Relaxed point defects in SbAsP2In4 (C2)

Each is one defect in a periodic cell, named by the atoms that it adds and removes. Nearby atoms may have rearranged, and its site needn't be the most stable one. Unless it was free, the lattice is the bulk crystal's, which may come from another functional.

One As vacancy (As5In24P12Sb6, charge -4, atomic moments summing to 0.5 μB), relaxed in r2SCAN+rVV10:
47
Lattice="6.7979 -9.1422 0.0028 -6.7979 -9.1422 -0.0028 5.4664 0 -10.8819" pbc="T T T"
P 3.383 -15.225 -10.21
P 3.402 -9.142 -10.167
P 3.393 -3.085 -10.229
In 1.508 -4.739 -9.65
In 1.519 -10.779 -9.597
In 8.276 -7.711 -9.605
Sb 6.145 -12.253 -8.819
Sb -0.654 -9.15 -8.81
Sb 6.151 -6.036 -8.807
In 3.985 -13.917 -8.066
In 4.046 -7.777 -8.116
In 3.969 -1.686 -8.139
As 8.881 -9.115 -7.458
As 2.06 -12.205 -7.41
As 2.096 -6.099 -7.433
In 6.865 -10.613 -6.645
In 0.022 -7.529 -6.606
In -0.045 -13.593 -6.539
P 4.686 -15.333 -6.061
P 4.801 -9.14 -6.079
P 4.724 -2.933 -6.035
In 2.753 -10.57 -5.412
In 2.712 -4.413 -5.442
In 2.86 -17.131 -5.025
P 0.778 -15.304 -4.8
P 0.718 -9.162 -4.752
P 0.731 -2.97 -4.675
In 5.509 -13.679 -4.254
In -1.794 -10.052 -4.159
In 5.474 -7.502 -4.188
As 3.396 -12.243 -3.443
As 3.394 -6.045 -3.429
In 1.933 -1.182 -2.921
In 1.436 -7.711 -2.783
In 1.41 -13.898 -2.741
Sb -0.713 -12.085 -2.244
Sb 6.16 -9.209 -2.082
Sb -0.821 -6.218 -2.043
In -3.01 -8.223 -1.66
In 3.952 -10.749 -1.316
In 3.993 -4.551 -1.288
P 2.065 -2.95 -0.779
P 2.147 -15.356 -0.743
P 2.039 -9.15 -0.71
In 0.034 -4.361 -0.107
In -0.004 -16.551 -0.039
In -0.043 -10.514 -0.025

One P vacancy (As6In24P11Sb6, charge +1), loosely relaxed in r2SCAN+rVV10:
47
Lattice="6.7979 -9.1422 0.0028 -6.7979 -9.1422 -0.0028 5.4664 0 -10.8819" pbc="T T T"
In 5.485 -10.413 -10.849
In 4.903 -16.113 -10.693
P 3.391 -9.117 -10.179
P 3.408 -3.072 -10.205
In 1.47 -10.72 -9.624
In 8.319 -7.728 -9.611
In 1.513 -4.679 -9.621
Sb -0.731 -9.031 -8.947
Sb 6.169 -12.201 -8.816
Sb 6.189 -6.083 -8.828
In 4.06 -13.956 -8.231
In 4.058 -1.661 -8.158
In 4.018 -7.753 -8.101
As 2.109 -12.241 -7.53
As 8.911 -9.151 -7.453
As 2.08 -6.08 -7.429
In 0.023 -7.586 -6.681
In 0.044 -13.623 -6.635
In 6.806 -10.559 -6.629
P 4.76 -15.265 -6.135
P 4.755 -9.148 -6.081
P 4.778 -3.033 -6.116
In 2.762 -10.651 -5.464
In 2.729 -16.679 -5.428
In 2.741 -4.447 -5.44
P 0.732 -15.215 -4.751
P 0.728 -9.204 -4.807
P 0.726 -2.994 -4.737
In 5.485 -13.624 -4.274
In -1.364 -10.581 -4.241
In 5.497 -7.562 -4.2
As 3.414 -6.117 -3.452
As 3.432 -12.206 -3.444
As -3.4 -9.138 -3.424
In 1.445 -7.767 -2.798
In 1.507 -13.857 -2.702
In 1.479 -1.635 -2.673
Sb -0.732 -6.131 -2.089
Sb -0.636 -12.178 -2.04
Sb 6.149 -9.026 -1.905
In 4.04 -10.753 -1.314
In 4.086 -4.76 -1.284
In -2.942 -7.685 -1.248
P 2.128 -9.151 -0.738
P 2.157 -3.136 -0.676
P 1.89 -15.28 -0.61
In 0.013 -4.375 -0.041

One P vacancy (As6In24P11Sb6, charge -1), relaxed in r2SCAN+rVV10:
47
Lattice="6.7979 -9.1422 0.0028 -6.7979 -9.1422 -0.0028 5.4664 0 -10.8819" pbc="T T T"
P 3.382 -15.214 -10.193
P 3.41 -9.38 -10.184
P 3.38 -2.895 -10.198
In 8.282 -7.682 -9.555
In 1.531 -4.61 -9.633
In 1.43 -10.894 -9.479
Sb 6.1 -6.092 -8.852
Sb 6.149 -12.203 -8.764
Sb -0.662 -9.13 -8.847
In 4.015 -7.844 -8.213
In 3.949 -13.844 -8.075
In 3.92 -1.511 -8.052
As 2.128 -6.091 -7.496
As 1.856 -12.412 -7.273
As 8.835 -8.902 -7.237
In 0.058 -7.516 -6.673
In 6.793 -10.474 -6.63
In 6.533 -4.874 -6.349
P 4.817 -15.216 -6.093
P 4.695 -9.104 -6.108
P 4.687 -3.039 -6.138
In 2.708 -10.635 -5.452
In 2.673 -4.459 -5.435
In 2.742 -16.385 -5.059
P 0.713 -9.138 -4.782
P 0.711 -2.963 -4.768
In 5.518 -7.103 -4.579
In 5.49 -13.573 -4.252
In -1.282 -10.68 -4.233
As 3.413 -12.184 -3.429
As -3.301 -9.2 -3.385
As 3.317 -6.081 -3.445
In 1.745 -14.29 -3.125
In 1.405 -7.741 -2.737
In 1.451 -1.568 -2.736
Sb 6.135 -8.887 -2.314
Sb -0.454 -12.481 -2.235
Sb -0.754 -6.092 -2.039
In 4.034 -10.617 -1.385
In 3.986 -4.629 -1.339
In -2.826 -7.822 -1.184
P 2.128 -15.261 -0.705
P 2.062 -9.149 -0.677
P 2.059 -3.039 -0.698
In 0.002 -16.512 -0.054
In 0.06 -10.646 -0.1
In -0.048 -4.299 0.001

One P vacancy (As6In24P11Sb6, charge -3), relaxed in r2SCAN+rVV10:
47
Lattice="6.7979 -9.1422 0.0028 -6.7979 -9.1422 -0.0028 5.4664 0 -10.8819" pbc="T T T"
In 5.524 -10.503 -10.855
In 5.173 -15.926 -10.787
In 5.462 -4.314 -10.834
P 3.395 -9.187 -10.193
P 3.381 -2.976 -10.182
In 8.537 -7.108 -9.725
In 1.471 -10.8 -9.585
In 1.478 -4.6 -9.626
Sb -0.66 -9.009 -8.975
Sb 5.994 -12.342 -8.769
Sb 6.066 -6.087 -8.773
In 3.874 -14.451 -8.358
In 3.945 -7.764 -8.122
In 4.026 -1.514 -8.144
As 8.822 -9 -7.601
As 2.183 -12.321 -7.511
As 2.006 -6.092 -7.463
In 0.015 -13.58 -6.656
In 6.851 -10.585 -6.746
In -0.021 -7.619 -6.632
P 4.772 -9.171 -6.133
P 4.74 -2.983 -6.137
P 4.782 -15.269 -6.024
In 2.721 -16.711 -5.46
In 2.759 -10.667 -5.499
In 2.725 -4.473 -5.49
P 0.728 -15.206 -4.767
P 0.733 -9.23 -4.765
P 0.732 -2.98 -4.766
In 5.489 -13.61 -4.217
In -1.355 -10.644 -4.165
In 5.491 -7.587 -4.23
As 3.412 -6.115 -3.542
As 3.426 -12.149 -3.405
As -3.415 -9.156 -3.419
In 1.518 -7.798 -2.771
In 1.465 -13.801 -2.726
In 1.453 -1.669 -2.648
Sb -0.615 -6.089 -2.05
Sb -0.813 -12.316 -1.973
Sb 6.189 -8.997 -1.902
In 3.987 -10.623 -1.274
In -2.79 -7.696 -1.285
In 3.986 -5.207 -1.052
P 2.132 -15.228 -0.706
P 2.173 -3.181 -0.687
P 2.103 -9.035 -0.59

One P vacancy (As6In24P11Sb6, charge -2, atomic moments summing to 0.5 μB), relaxed in r2SCAN+rVV10:
47
Lattice="6.7979 -9.1422 0.0028 -6.7979 -9.1422 -0.0028 5.4664 0 -10.8819" pbc="T T T"
In 5.457 -4.342 -10.813
P 3.384 -15.218 -10.196
P 3.428 -9.275 -10.202
P 3.38 -2.959 -10.188
In 1.502 -4.654 -9.668
In 1.481 -10.831 -9.531
In 8.249 -7.649 -9.547
Sb -0.663 -9.13 -8.855
Sb 6.152 -12.211 -8.784
Sb 6.153 -6.016 -8.673
In 4.043 -7.793 -8.187
In 3.947 -13.831 -8.079
In 3.923 -1.544 -8.07
As 2.096 -6.097 -7.497
As 1.874 -12.35 -7.355
As 8.842 -8.935 -7.275
In 0.024 -7.522 -6.662
In 6.801 -10.498 -6.647
P 4.775 -15.228 -6.083
In -0.115 -13.922 -6.086
P 4.692 -9.143 -6.128
P 4.688 -3.038 -6.14
In 2.709 -10.644 -5.492
In 2.691 -4.475 -5.433
In 2.665 -16.443 -5.074
P 0.706 -9.151 -4.784
P 0.711 -2.984 -4.775
In 5.605 -7.21 -4.572
In 5.474 -13.576 -4.246
In -1.308 -10.68 -4.225
As 3.369 -6.117 -3.463
As 3.401 -12.169 -3.439
As -3.323 -9.218 -3.38
In 1.655 -14.227 -3.303
In 1.428 -7.745 -2.753
In 1.43 -1.595 -2.726
Sb 6.098 -8.959 -2.261
Sb -0.47 -12.44 -2.199
Sb -0.719 -6.082 -2.028
In 4.015 -10.662 -1.341
In 3.989 -4.639 -1.349
In -2.842 -7.768 -1.232
P 2.082 -15.222 -0.816
P 2.059 -9.14 -0.669
P 2.064 -3.053 -0.697
In 0.007 -16.514 -0.065
In 0.034 -10.6 -0.088

One P vacancy (As6In24P11Sb6, charge -4, atomic moments summing to 0.5 μB), relaxed in r2SCAN+rVV10:
47
Lattice="6.7979 -9.1422 0.0028 -6.7979 -9.1422 -0.0028 5.4664 0 -10.8819" pbc="T T T"
In 5.08 -15.989 -10.76
In 5.475 -4.316 -10.812
P 3.402 -9.197 -10.183
P 3.383 -2.984 -10.178
In 8.699 -7.245 -9.78
In 1.467 -10.801 -9.561
In 1.468 -4.602 -9.633
Sb -0.659 -9.035 -8.971
Sb 6.013 -12.309 -8.762
Sb 6.183 -6.134 -8.81
In 3.83 -14.362 -8.442
In 4.001 -7.743 -8.141
In 4.019 -1.526 -8.125
As 2.18 -12.281 -7.467
As 8.82 -9.031 -7.545
As 2.033 -6.095 -7.48
In 0.025 -13.595 -6.671
In 6.852 -10.592 -6.704
In -0.027 -7.587 -6.666
P 4.766 -15.239 -6.08
P 4.77 -9.153 -6.125
P 4.744 -3.009 -6.136
In 2.743 -16.701 -5.454
In 2.736 -10.623 -5.475
In 2.733 -4.502 -5.475
P 0.732 -15.211 -4.766
P 0.715 -9.167 -4.773
P 0.727 -3.023 -4.764
In 5.477 -13.643 -4.224
In -1.346 -10.619 -4.19
In 5.469 -7.56 -4.226
As 3.421 -6.077 -3.478
As 3.423 -12.167 -3.413
As -3.412 -9.147 -3.409
In 1.518 -7.774 -2.766
In 1.459 -13.814 -2.716
In 1.426 -1.659 -2.68
Sb -0.818 -12.306 -2.022
Sb -0.633 -6.09 -2.028
Sb 6.175 -9.009 -1.931
In 3.985 -10.646 -1.29
In -2.809 -7.697 -1.257
In 3.998 -5.113 -0.944
P 2.08 -15.254 -0.686
P 2.14 -3.125 -0.697
P 2.075 -9.087 -0.631
In 0.045 -10.53 -0.006

One interstitial In atom (As6In25P12Sb6, charge +1), loosely relaxed in r2SCAN+rVV10:
49
Lattice="6.7979 -9.1422 0.0028 -6.7979 -9.1422 -0.0028 5.4664 0 -10.8819" pbc="T T T"
In 5.509 -16.475 -10.812
In 5.251 -10.303 -10.832
P 3.374 -15.269 -10.153
P 3.398 -3.042 -10.191
P 3.215 -9.022 -10.134
In 1.439 -10.754 -9.571
In 8.27 -7.729 -9.57
In 1.61 -4.786 -9.315
Sb 6.113 -6.103 -8.85
Sb 6.126 -12.18 -8.76
Sb -0.665 -9.121 -8.781
In 3.983 -13.867 -8.115
In 4.026 -7.767 -8.071
In 4.019 -1.68 -8.134
As 2.077 -12.178 -7.454
As 8.881 -9.176 -7.455
As 2.123 -6.182 -7.209
In -0.014 -13.582 -6.734
In 6.839 -10.566 -6.587
In -0.013 -7.567 -6.565
P 4.75 -15.231 -6.105
P 4.754 -9.172 -6.094
P 4.747 -3.027 -6.097
In 2.772 -16.73 -5.488
In 2.736 -10.612 -5.437
In 2.768 -4.457 -5.322
P 0.703 -15.301 -4.984
P 0.743 -9.164 -4.734
P 0.722 -3.04 -4.741
In 5.454 -13.628 -4.25
In -1.34 -10.549 -4.259
In 5.434 -7.505 -4.306
As 3.418 -12.175 -3.412
As -3.384 -9.119 -3.436
As 3.423 -6.103 -3.374
In 1.372 -13.966 -2.98
In 1.483 -7.772 -2.725
In 1.541 -1.688 -2.749
Sb -0.753 -12.198 -2.098
Sb 6.36 -8.964 -2.13
Sb -0.675 -6.116 -2.101
In 4.271 -10.539 -1.353
In -2.876 -7.63 -1.311
In 3.949 -4.69 -1.218
P 2.077 -15.133 -0.666
In 1.985 -12.2 -0.66
P 2.093 -9.189 -0.675
P 2.068 -3.057 -0.667
In -0.024 -4.377 -0.039

One interstitial In atom (As6In25P12Sb6, charge -1), loosely relaxed in r2SCAN+rVV10:
49
Lattice="6.7979 -9.1422 0.0028 -6.7979 -9.1422 -0.0028 5.4664 0 -10.8819" pbc="T T T"
P 3.317 -9.214 -10.853
In 5.504 -16.485 -10.748
In 5.582 -4.394 -10.74
P 3.409 -15.171 -10.16
P 3.464 -3.03 -10.207
In 3.538 -6.748 -9.972
In 8.278 -7.633 -9.67
In 1.576 -10.608 -9.625
In 1.566 -4.64 -9.637
Sb 6.157 -12.126 -8.843
Sb -0.571 -9.069 -8.71
Sb 6.064 -6.293 -8.628
In 4.05 -1.607 -8.166
In 4.021 -13.766 -8.116
In 3.417 -8.591 -7.676
As 8.856 -9.138 -7.592
As 2.097 -12.093 -7.464
As 2.126 -5.977 -7.342
In 0.026 -13.553 -6.727
In 6.888 -10.595 -6.611
In 0.075 -7.392 -6.562
P 4.734 -15.183 -6.112
P 4.766 -3.01 -6.149
In 2.656 -16.614 -5.671
P 4.943 -9.283 -5.695
In 2.76 -10.624 -5.314
In 2.774 -4.436 -5.347
P 0.736 -15.151 -4.859
P 0.749 -9.095 -4.759
P 0.733 -3.043 -4.724
In -1.325 -10.527 -4.318
In 5.45 -13.582 -4.246
In 5.576 -7.451 -4.114
As -3.579 -9.254 -3.828
As 3.38 -12.232 -3.351
As 3.445 -6.073 -3.389
In 1.386 -13.846 -2.783
In 1.463 -7.704 -2.754
In 1.392 -1.677 -2.696
Sb -0.695 -12.155 -2.146
Sb -0.697 -6.055 -2.063
Sb 6.178 -9.061 -1.925
In -3.022 -7.714 -1.859
In 4.032 -10.717 -1.29
In 3.998 -4.62 -1.272
P 2.051 -15.226 -0.777
P 2.12 -9.119 -0.739
P 2.113 -3.032 -0.649
In 0.048 -10.436 -0.092

One interstitial In atom (As6In25P12Sb6, charge -3), loosely relaxed in r2SCAN+rVV10:
49
Lattice="6.7979 -9.1422 0.0028 -6.7979 -9.1422 -0.0028 5.4664 0 -10.8819" pbc="T T T"
In 5.635 -10.753 -10.843
P 3.508 -9.418 -10.436
P 3.428 -3.08 -10.27
P 3.454 -15.218 -10.08
In 1.615 -4.808 -9.732
In 1.393 -10.625 -9.555
In 8.344 -7.683 -9.461
Sb 6.341 -12.363 -8.682
Sb 6.131 -6.06 -8.747
Sb -0.676 -9.029 -8.583
As 1.635 -7.156 -8.467
In 4.099 -8.139 -8.338
In 4.14 -1.796 -8.149
In 4.094 -13.893 -8.012
As 2.206 -12.101 -7.489
As 9.007 -9.214 -7.411
In 3.49 -5.156 -7.268
In 0.122 -13.402 -6.613
In 6.975 -10.634 -6.571
P 4.857 -9.25 -6.168
In 0.535 -6.884 -6.118
P 4.827 -15.211 -5.978
P 4.784 -2.981 -5.956
In 2.794 -16.71 -5.421
In 2.817 -10.585 -5.408
In 4.968 -6.827 -5.212
P 0.715 -15.26 -4.943
P 0.912 -9.019 -4.682
In 2.114 -4.974 -4.678
P 0.651 -2.908 -4.515
In -1.178 -10.435 -4.28
In 5.35 -13.496 -4.143
As -3.357 -9.168 -3.43
As 3.263 -12.175 -3.341
In 1.392 -14.02 -2.863
As 3.612 -6.273 -2.925
In 1.335 -1.425 -2.561
In 1.576 -7.872 -2.503
Sb 5.964 -8.806 -2.404
Sb -0.621 -12.233 -2.143
Sb -0.618 -6.126 -2.09
In 4.167 -10.649 -1.312
In -2.781 -7.72 -1.316
In -2.78 -13.639 -1.065
P 2.018 -15.337 -0.811
P 2.044 -2.969 -0.624
P 2.147 -9.252 -0.474
In -0.042 -16.731 -0.02
In 0.041 -4.405 -0.024

One interstitial In atom (As6In25P12Sb6, charge -2, atomic moments summing to 0.5 μB), loosely relaxed in r2SCAN+rVV10:
49
Lattice="6.7979 -9.1422 0.0028 -6.7979 -9.1422 -0.0028 5.4664 0 -10.8819" pbc="T T T"
In 5.539 -16.549 -10.861
P 3.489 -9.379 -10.426
P 3.535 -2.962 -10.31
P 3.459 -15.283 -10.055
In 1.688 -4.637 -9.859
In 1.415 -10.616 -9.578
In 8.347 -7.769 -9.551
Sb 6.324 -12.37 -8.757
Sb 6.219 -6.129 -8.814
Sb -0.483 -8.814 -8.587
In 4.159 -8.034 -8.403
In 4.245 -1.499 -8.312
In 4.116 -13.905 -8.052
As 2.156 -6.427 -8.095
As 2.282 -12.093 -7.558
As 8.953 -9.238 -7.443
In 0.28 -13.528 -6.753
In 6.886 -10.658 -6.609
In 3.857 -5.277 -6.384
P 4.996 -2.946 -6.371
P 4.809 -9.205 -6.213
In 0.355 -7.032 -6.135
P 4.736 -15.228 -6.016
In 2.766 -16.742 -5.466
In 2.757 -10.549 -5.479
P 0.797 -15.227 -4.91
P 0.732 -9.186 -4.708
In 5.215 -7.116 -4.701
In 1.73 -5.089 -4.611
P 0.477 -2.907 -4.515
In -1.344 -10.661 -4.332
In 5.212 -13.534 -4.163
As -3.393 -9.22 -3.478
As 3.224 -12.077 -3.379
In 1.424 -13.925 -2.862
As 3.329 -6.297 -2.9
In 1.34 -1.486 -2.597
In 1.401 -8.007 -2.537
Sb 6.058 -8.8 -2.264
Sb -0.767 -12.364 -2.173
Sb -0.672 -6.122 -2.118
In 4.128 -10.621 -1.362
In -2.794 -7.759 -1.353
In 3.924 -4.658 -1.02
P 2.106 -15.257 -0.842
P 2.047 -2.979 -0.624
P 2.082 -9.345 -0.516
In 0.06 -10.797 -0.029
In 0.049 -4.425 -0.027

One interstitial In atom (As6In25P12Sb6, charge -4, atomic moments summing to 0.5 μB), loosely relaxed in r2SCAN+rVV10:
49
Lattice="6.7979 -9.1422 0.0028 -6.7979 -9.1422 -0.0028 5.4664 0 -10.8819" pbc="T T T"
In 5.649 -10.752 -10.838
P 3.495 -9.45 -10.436
P 3.416 -3.067 -10.284
P 3.49 -15.258 -10.056
In 1.665 -4.856 -9.706
In 1.382 -10.659 -9.573
In 8.332 -7.688 -9.478
Sb 6.386 -12.377 -8.685
Sb 6.125 -6.074 -8.738
Sb -0.646 -9.018 -8.57
In 4.087 -8.126 -8.359
As 1.628 -7.158 -8.382
In 4.159 -1.768 -8.176
In 4.134 -13.899 -8.017
As 2.26 -12.092 -7.51
As 8.988 -9.233 -7.417
In 3.494 -5.098 -7.23
In 0.186 -13.414 -6.653
In 6.947 -10.641 -6.544
P 4.843 -9.239 -6.183
P 4.823 -15.253 -6.006
In 0.587 -6.825 -5.985
P 4.877 -2.967 -6.008
In 2.776 -16.711 -5.442
In 2.813 -10.574 -5.407
In 4.966 -6.801 -5.237
P 0.719 -15.25 -4.934
In 2.142 -4.783 -4.782
P 0.897 -9.051 -4.654
P 0.525 -2.883 -4.452
In -1.185 -10.464 -4.266
In 5.299 -13.564 -4.141
As -3.379 -9.186 -3.442
As 3.252 -12.168 -3.343
As 3.531 -6.186 -3.007
In 1.384 -14.01 -2.855
In 1.579 -7.846 -2.521
In 1.309 -1.417 -2.528
Sb 5.968 -8.774 -2.408
Sb -0.653 -12.257 -2.12
Sb -0.639 -6.148 -2.081
In 4.177 -10.646 -1.331
In -2.797 -7.757 -1.31
In -2.787 -13.718 -1.045
P 2.029 -15.337 -0.812
P 2.049 -3.011 -0.636
P 2.157 -9.259 -0.503
In -0.01 -16.746 -0.01
In 0.021 -4.408 -0.013

One interstitial Sb atom (As6In24P12Sb7, charge +1), loosely relaxed in r2SCAN+rVV10:
49
Lattice="6.7979 -9.1422 0.0028 -6.7979 -9.1422 -0.0028 5.4664 0 -10.8819" pbc="T T T"
In 5.377 -16.409 -10.822
In 5.615 -4.365 -10.828
P 9.831 -6.205 -10.663
P 3.425 -9.148 -10.2
P 3.546 -3.049 -10.224
In 1.401 -10.584 -9.737
In 8.19 -7.879 -9.669
In 1.643 -4.618 -9.69
Sb -0.699 -9.064 -8.794
Sb 6.213 -6.117 -8.755
In 2.932 -13.811 -8.675
Sb 6.407 -12.056 -8.709
Sb 5.419 -14.608 -8.069
In 4.053 -7.765 -8.137
In 4.065 -1.691 -8.137
As 1.748 -11.929 -7.461
As 9.006 -9.073 -7.46
As 2.085 -6.137 -7.541
In -0.078 -13.624 -6.555
In 6.946 -10.408 -6.525
In 0.31 -7.806 -6.452
P 4.795 -9.131 -6.112
P 4.69 -3.048 -6.082
P -1.622 -6.251 -5.712
In 2.672 -4.515 -5.58
In 2.889 -16.612 -5.469
In 2.933 -10.731 -5.404
P 0.805 -15.238 -4.797
P 0.821 -2.958 -4.752
P 0.867 -9.416 -4.636
In 5.493 -7.505 -4.255
In -1.346 -10.629 -4.201
In -1.096 -4.432 -4.021
As 3.273 -6.212 -3.677
As 3.521 -12.294 -3.399
As -3.324 -9.074 -3.443
In 1.529 -13.895 -2.766
In 1.49 -1.523 -2.765
In 1.499 -7.909 -2.684
Sb -0.707 -12.349 -2.117
Sb 6.131 -9.062 -2.044
Sb -0.535 -6.157 -1.938
In 3.776 -4.667 -1.673
In 4.057 -10.78 -1.305
In -2.785 -7.669 -1.272
P 2.103 -2.981 -0.772
P 2.079 -15.242 -0.68
P 2.014 -9.393 -0.674
In -0.126 -10.653 -0.019

One interstitial Sb atom (As6In24P12Sb7, charge +3), loosely relaxed in r2SCAN+rVV10:
49
Lattice="6.7979 -9.1422 0.0028 -6.7979 -9.1422 -0.0028 5.4664 0 -10.8819" pbc="T T T"
In 5.506 -16.438 -10.805
In 5.165 -10.231 -10.834
P 3.342 -15.315 -10.153
P 3.36 -3.045 -10.187
P 3.144 -8.99 -10.134
In 1.414 -10.777 -9.567
In 8.243 -7.769 -9.546
In 1.645 -4.804 -9.238
Sb 6.098 -6.107 -8.86
Sb 6.106 -12.18 -8.803
Sb -0.666 -9.109 -8.798
In 3.941 -13.907 -8.136
In 4.034 -7.78 -8.065
In 4.019 -1.662 -8.117
As 2.084 -12.187 -7.452
As 8.896 -9.168 -7.438
As 2.131 -6.207 -7.174
In -0.013 -13.588 -6.744
In 6.865 -10.544 -6.593
In -0.046 -7.554 -6.578
P 4.744 -15.199 -6.097
P 4.753 -9.203 -6.1
P 4.756 -3.028 -6.08
In 2.801 -16.733 -5.47
In 2.729 -10.622 -5.441
In 2.77 -4.455 -5.311
P 0.692 -15.334 -5.013
P 0.76 -9.153 -4.765
P 0.712 -3.041 -4.763
In -1.314 -10.509 -4.275
In 5.413 -7.522 -4.317
In 5.478 -13.641 -4.217
As 3.418 -12.167 -3.363
As -3.374 -9.118 -3.409
As 3.436 -6.102 -3.361
In 1.397 -13.991 -3.072
In 1.509 -7.809 -2.754
In 1.553 -1.709 -2.764
Sb -0.727 -12.218 -2.099
Sb 6.427 -8.928 -2.143
Sb -0.63 -6.137 -2.098
In 4.371 -10.492 -1.342
In -2.862 -7.568 -1.326
In 3.936 -4.715 -1.184
P 2.064 -15.03 -0.657
Sb 1.946 -12.176 -0.655
P 2.077 -9.268 -0.678
P 2.064 -3.065 -0.674
In -0.031 -4.386 -0.052

One interstitial Sb atom (As6In24P12Sb7, charge -1), loosely relaxed in r2SCAN+rVV10:
49
Lattice="6.7979 -9.1422 0.0028 -6.7979 -9.1422 -0.0028 5.4664 0 -10.8819" pbc="T T T"
In 5.711 -10.691 -10.876
In 5.505 -4.393 -10.823
P 3.527 -9.433 -10.486
P 3.411 -3.098 -10.19
P 3.491 -15.203 -10.09
In 1.528 -4.784 -9.771
In 1.498 -10.675 -9.552
In 8.404 -7.705 -9.595
Sb -0.787 -9.223 -8.85
Sb 6.256 -6.137 -8.794
Sb 6.339 -12.287 -8.674
In 4.224 -8.148 -8.459
As 1.822 -6.955 -8.261
In 4.108 -13.838 -8.048
In 4.004 -1.842 -8.027
As 2.213 -12.1 -7.454
As 8.952 -9.181 -7.451
Sb 3.502 -5.291 -7.091
In 0.139 -13.472 -6.662
In -0.079 -7.638 -6.618
In 6.902 -10.532 -6.55
P 4.767 -9.181 -6.204
P 4.778 -15.227 -6.021
P 4.894 -2.914 -5.887
In 2.741 -16.716 -5.454
In 2.786 -10.579 -5.376
In 5.045 -6.92 -5.035
P 0.712 -15.237 -4.914
In 2.572 -4.168 -4.852
P 0.842 -9.038 -4.695
P 0.533 -2.818 -4.505
In 5.406 -13.608 -4.147
In -1.197 -10.438 -4.1
As -3.406 -9.159 -3.45
As 3.349 -12.195 -3.37
As 3.415 -5.987 -3.155
In 1.431 -13.954 -2.874
In 1.543 -7.725 -2.62
In 1.319 -1.415 -2.517
Sb 5.946 -8.83 -2.378
Sb -0.609 -12.264 -2.071
Sb -0.64 -6.1 -2.022
In 4.177 -10.699 -1.29
In -2.777 -7.737 -1.343
In -2.788 -13.68 -1.075
P 2.061 -15.323 -0.849
P 2.185 -9.199 -0.644
P 2.044 -2.981 -0.611
In -0.032 -16.608 -0.104

One interstitial Sb atom (As6In24P12Sb7, charge -3), relaxed in r2SCAN+rVV10:
49
Lattice="6.7979 -9.1422 0.0028 -6.7979 -9.1422 -0.0028 5.4664 0 -10.8819" pbc="T T T"
In 5.529 -10.463 -10.778
In 5.513 -4.339 -10.795
P 3.421 -9.137 -10.224
P 3.412 -3.067 -10.164
P 3.43 -15.1 -10.112
In 1.561 -4.777 -9.678
In 1.451 -10.575 -9.478
In 8.422 -7.625 -9.375
Sb -0.865 -9.044 -9.329
Sb 6.26 -12.305 -8.823
Sb 6.194 -6.057 -8.694
In 4.038 -7.815 -8.133
In 4.147 -1.7 -8.117
In 3.982 -13.713 -8.046
As 1.953 -6.256 -7.546
As 2.106 -12.009 -7.355
As 9.111 -9.122 -7.327
In -0.372 -7.521 -7.074
In 7.17 -10.766 -6.685
In 0.075 -13.486 -6.553
P 5.154 -9.336 -6.389
P 4.718 -15.119 -6.054
P 4.612 -3.21 -6.116
P 0.015 -9.698 -5.871
In 2.848 -4.945 -5.361
In 2.753 -16.601 -5.325
In 3.287 -10.642 -5.332
In 5.14 -7.027 -5.091
P 0.771 -15.145 -4.735
Sb 1.823 -8.403 -4.727
P 0.94 -3.169 -4.73
In -1.628 -10.617 -4.289
In -1.114 -4.549 -4.181
As -3.555 -9.137 -3.36
As 3.641 -12.261 -3.313
As 3.574 -5.961 -2.984
In 1.535 -13.748 -2.797
In 1.209 -1.571 -2.701
Sb 5.843 -8.915 -2.628
Sb -0.602 -12.043 -2.08
In 1.716 -7.609 -2.123
Sb -0.627 -6.132 -1.941
In -2.85 -7.707 -1.292
In 4.167 -10.667 -1.237
In -2.839 -13.479 -1.065
P 2.044 -15.235 -0.802
P 1.989 -2.837 -0.581
In -0.214 -16.413 -0.497
P 2.238 -9.236 -0.306

One interstitial Sb atom (As6In24P12Sb7, charge +2, atomic moments summing to 0.5 μB), loosely relaxed in r2SCAN+rVV10:
49
Lattice="6.7979 -9.1422 0.0028 -6.7979 -9.1422 -0.0028 5.4664 0 -10.8819" pbc="T T T"
In 5.442 -16.55 -10.859
In 5.253 -10.175 -10.848
P 3.387 -15.26 -10.162
P 3.199 -8.972 -10.144
P 3.453 -3.08 -10.134
In 1.452 -10.751 -9.587
In 8.287 -7.7 -9.574
In 1.753 -4.793 -9.225
Sb 6.137 -6.087 -8.858
Sb -0.629 -9.101 -8.785
Sb 6.108 -12.169 -8.719
In 3.96 -13.889 -8.12
In 4.076 -7.761 -8.07
In 4.082 -1.671 -8.117
As 2.074 -12.184 -7.47
As 8.962 -9.148 -7.485
As 2.196 -6.179 -7.147
In -0.008 -13.594 -6.726
In 6.928 -10.473 -6.574
In 0.012 -7.521 -6.592
P 4.778 -15.202 -6.108
P 4.768 -9.198 -6.111
P 4.799 -2.996 -6.057
In 2.826 -16.729 -5.488
In 2.74 -10.617 -5.469
In 2.814 -4.407 -5.293
P 0.672 -15.4 -5.035
P 0.792 -9.107 -4.759
P 0.757 -2.999 -4.766
In 5.483 -13.57 -4.283
In -1.301 -10.432 -4.293
In 5.422 -7.592 -4.249
As 3.391 -12.206 -3.465
As -3.391 -9.094 -3.403
As 3.459 -6.086 -3.379
In 1.417 -14.003 -3.151
In 1.509 -7.728 -2.741
In 1.489 -1.636 -2.738
Sb -0.789 -12.193 -2.148
Sb 6.133 -9.145 -2.054
Sb -0.624 -6.039 -2.13
In 3.982 -10.756 -1.252
In -2.798 -7.55 -1.339
In 3.942 -4.703 -1.21
P 2.011 -15.142 -0.662
P 2.049 -9.124 -0.669
P 2.104 -3.03 -0.696
Sb 1.537 -12.583 -0.517
In 0.04 -4.35 -0.038
